Relaxed surfaces of HoCoGe2 (Cmcm)

Miller indices refer to the conventional cell with roughly a = 4.1 Å, b = 16.5 Å, c = 4.1 Å. A slab's termination, or an adsorbate's site, needn't be the most stable one. Unless it was free, the lattice is the bulk crystal's, which may come from another functional.

A (110) slab (4 Co, 8 Ge and 4 Ho atoms), relaxed in RPBE:
16
Lattice="4.1713 0 0 0 8.6351 0 0 0 22.5204" pbc="T T F"
Ge 3.128 4.55 7.983
Ho 1.043 6.873 8.121
Co 1.043 3.598 8.524
Ge 1.043 1.283 8.594
Ge 3.128 8.587 9.633
Co 3.128 6.264 9.869
Ge 1.043 5.07 10.36
Ho 3.128 2.798 10.646
Ho 1.043 7.84 11.875
Ge 3.128 5.568 12.16
Co 1.043 4.374 12.651
Ge 1.043 2.05 12.887
Ge 3.128 0.72 13.927
Co 3.128 7.04 13.996
Ho 3.128 3.765 14.4
Ge 1.043 6.087 14.537

A (110) slab with C added as an adsorbate (1 C, 8 Co, 16 Ge and 8 Ho atoms), relaxed in RPBE with the first 16 atoms held:
33
Lattice="8.3426 0 0 0 8.6351 0 0 0 22.5204" pbc="T T F"
Ge 3.128 4.55 6.733
Ge 7.3 4.55 6.733
Ho 1.043 6.873 6.871
Ho 5.214 6.873 6.871
Ge 1.043 1.283 7.344
Ge 5.214 1.283 7.344
Co 1.043 3.598 7.274
Co 5.214 3.598 7.274
Ge 3.128 8.587 8.383
Ge 7.3 8.587 8.383
Co 3.128 6.264 8.619
Co 7.3 6.264 8.619
Ge 1.043 5.07 9.11
Ge 5.214 5.07 9.11
Ho 3.128 2.798 9.396
Ho 7.3 2.798 9.396
Ho 1.043 7.924 10.498
Ho 5.214 7.848 10.587
Ge 3.161 5.579 10.918
Ge 7.268 5.579 10.918
Co 5.214 4.355 11.342
Co 1.043 4.548 11.536
Ge 5.214 2.026 11.582
Ge 1.043 2.17 11.686
Ge 3.136 0.755 12.649
Ge 7.293 0.755 12.649
Co 2.804 7.037 12.778
Co 7.624 7.037 12.778
C 1.043 7.204 12.862
Ge 5.214 6.14 13.139
Ho 3.206 3.767 13.198
Ho 7.222 3.767 13.198
Ge 1.043 5.576 14.052

A (110) slab with C added as an adsorbate (1 C, 8 Co, 16 Ge and 8 Ho atoms), relaxed in RPBE with the first 16 atoms held:
33
Lattice="8.3426 0 0 0 8.6351 0 0 0 22.5204" pbc="T T F"
Ge 3.128 4.55 6.733
Ge 7.3 4.55 6.733
Ho 1.043 6.873 6.871
Ho 5.214 6.873 6.871
Ge 1.043 1.283 7.344
Ge 5.214 1.283 7.344
Co 1.043 3.598 7.274
Co 5.214 3.598 7.274
Ge 3.128 8.587 8.383
Ge 7.3 8.587 8.383
Co 3.128 6.264 8.619
Co 7.3 6.264 8.619
Ge 1.043 5.07 9.11
Ge 5.214 5.07 9.11
Ho 3.128 2.798 9.396
Ho 7.3 2.798 9.396
Ho 0.999 7.847 10.586
Ho 5.107 7.931 10.567
Ge 3.196 5.529 10.887
Ge 7.336 5.644 10.923
Co 1.123 4.45 11.463
Co 5.313 4.51 11.461
Ge 0.983 2.023 11.592
Ge 5.175 2.179 11.627
Ge 7.123 0.793 12.551
Co 6.655 7.118 12.627
Co 2.422 6.608 12.82
Ge 2.785 0.446 12.896
Ho 7.46 3.926 13.239
Ho 3.042 3.576 13.251
Ge 4.698 6.129 13.291
C 1.277 5.081 13.376
Ge 0.272 6.758 13.704

A (110) slab with CH3 added as an adsorbate (1 C, 8 Co, 16 Ge, 3 H and 8 Ho atoms), relaxed in RPBE with the first 16 atoms held:
36
Lattice="8.3426 0 0 0 8.6351 0 0 0 22.5204" pbc="T T F"
Ge 3.128 4.55 6.733
Ge 7.3 4.55 6.733
Ho 1.043 6.873 6.871
Ho 5.214 6.873 6.871
Ge 1.043 1.283 7.344
Ge 5.214 1.283 7.344
Co 1.043 3.598 7.274
Co 5.214 3.598 7.274
Ge 3.128 8.587 8.383
Ge 7.3 8.587 8.383
Co 3.128 6.264 8.619
Co 7.3 6.264 8.619
Ge 1.043 5.07 9.11
Ge 5.214 5.07 9.11
Ho 3.128 2.798 9.396
Ho 7.3 2.798 9.396
Ho 1.043 7.873 10.551
Ho 5.215 7.865 10.642
Ge 3.116 5.572 10.93
Ge 7.311 5.571 10.932
Co 1.043 4.392 11.358
Ge 1.046 2.051 11.548
Co 5.212 4.46 11.459
Ge 5.213 2.161 11.742
Ge 3.13 0.751 12.631
Ge 7.301 0.752 12.613
Co 3.208 7.071 12.728
Co 7.245 7.073 12.728
Ge 1.054 6.243 13.162
Ho 2.834 3.767 13.351
Ho 7.601 3.767 13.355
Ge 5.227 6.05 13.357
C 1.005 3.418 15.209
H 0.763 2.362 15.444
H 0.259 4.046 15.75
H 1.915 3.633 15.814

A (110) slab with CH3 added as an adsorbate (1 C, 8 Co, 16 Ge, 3 H and 8 Ho atoms), relaxed in RPBE with the first 16 atoms held:
36
Lattice="8.3426 0 0 0 8.6351 0 0 0 22.5204" pbc="T T F"
Ge 3.128 4.55 6.733
Ge 7.3 4.55 6.733
Ho 1.043 6.873 6.871
Ho 5.214 6.873 6.871
Ge 1.043 1.283 7.344
Ge 5.214 1.283 7.344
Co 1.043 3.598 7.274
Co 5.214 3.598 7.274
Ge 3.128 8.587 8.383
Ge 7.3 8.587 8.383
Co 3.128 6.264 8.619
Co 7.3 6.264 8.619
Ge 1.043 5.07 9.11
Ge 5.214 5.07 9.11
Ho 3.128 2.798 9.396
Ho 7.3 2.798 9.396
Ho 1.043 7.859 10.645
Ho 5.214 7.855 10.619
Ge 3.143 5.586 10.906
Ge 7.285 5.586 10.906
Co 5.214 4.392 11.401
Co 1.043 4.458 11.445
Ge 1.043 2.105 11.644
Ge 5.214 2.062 11.67
Ge 3.128 0.717 12.674
Ge 7.3 0.716 12.675
Co 3.062 7.016 12.755
Co 7.367 7.014 12.756
Ho 3.109 3.783 13.189
Ho 7.318 3.782 13.188
Ge 5.214 6.121 13.247
Ge 1.044 6 13.517
C 1.047 4.702 15.279
H 0.165 4.058 15.491
H 1.929 4.059 15.492
H 1.047 5.466 16.069

A (110) slab with CH3 added as an adsorbate (1 C, 8 Co, 16 Ge, 3 H and 8 Ho atoms), relaxed in RPBE with the first 16 atoms held:
36
Lattice="8.3426 0 0 0 8.6351 0 0 0 22.5204" pbc="T T F"
Ge 3.128 4.55 6.733
Ge 7.3 4.55 6.733
Ho 1.043 6.873 6.871
Ho 5.214 6.873 6.871
Ge 1.043 1.283 7.344
Ge 5.214 1.283 7.344
Co 1.043 3.598 7.274
Co 5.214 3.598 7.274
Ge 3.128 8.587 8.383
Ge 7.3 8.587 8.383
Co 3.128 6.264 8.619
Co 7.3 6.264 8.619
Ge 1.043 5.07 9.11
Ge 5.214 5.07 9.11
Ho 3.128 2.798 9.396
Ho 7.3 2.798 9.396
Ho 1.047 7.824 10.609
Ho 5.21 7.824 10.609
Ge 7.3 5.561 10.899
Ge 3.129 5.636 10.992
Co 1.055 4.36 11.379
Co 5.202 4.359 11.379
Ge 1.023 2.033 11.608
Ge 5.234 2.033 11.608
Ge 3.128 0.758 12.542
Ge 7.3 0.695 12.692
Co 7.299 7.016 12.745
Ho 3.129 3.728 13.134
Ho 7.3 3.719 13.119
Co 3.128 7.108 13.083
Ge 1.025 6.022 13.21
Ge 5.231 6.021 13.211
C 3.128 7.572 15.06
H 2.232 8.162 15.301
H 4.024 8.162 15.301
H 3.128 6.671 15.69

A (110) slab (8 Co, 16 Ge and 8 Ho atoms), relaxed in RPBE with the first 16 atoms held:
32
Lattice="8.3426 0 0 0 8.6351 0 0 0 22.5204" pbc="T T F"
Ge 3.128 4.55 6.733
Ge 7.3 4.55 6.733
Ho 1.043 6.873 6.871
Ho 5.214 6.873 6.871
Ge 1.043 1.283 7.344
Ge 5.214 1.283 7.344
Co 1.043 3.598 7.274
Co 5.214 3.598 7.274
Ge 3.128 8.587 8.383
Ge 7.3 8.587 8.383
Co 3.128 6.264 8.619
Co 7.3 6.264 8.619
Ge 1.043 5.07 9.11
Ge 5.214 5.07 9.11
Ho 3.128 2.798 9.396
Ho 7.3 2.798 9.396
Ho 1.043 7.848 10.637
Ho 5.214 7.848 10.637
Ge 3.128 5.588 10.912
Ge 7.3 5.588 10.912
Co 1.043 4.388 11.399
Co 5.214 4.389 11.399
Ge 1.044 2.065 11.648
Ge 5.215 2.066 11.649
Ge 3.129 0.739 12.686
Ge 7.301 0.738 12.686
Co 3.131 7.055 12.748
Co 7.302 7.055 12.748
Ho 3.129 3.784 13.164
Ho 7.301 3.784 13.164
Ge 1.045 6.083 13.299
Ge 5.216 6.083 13.3
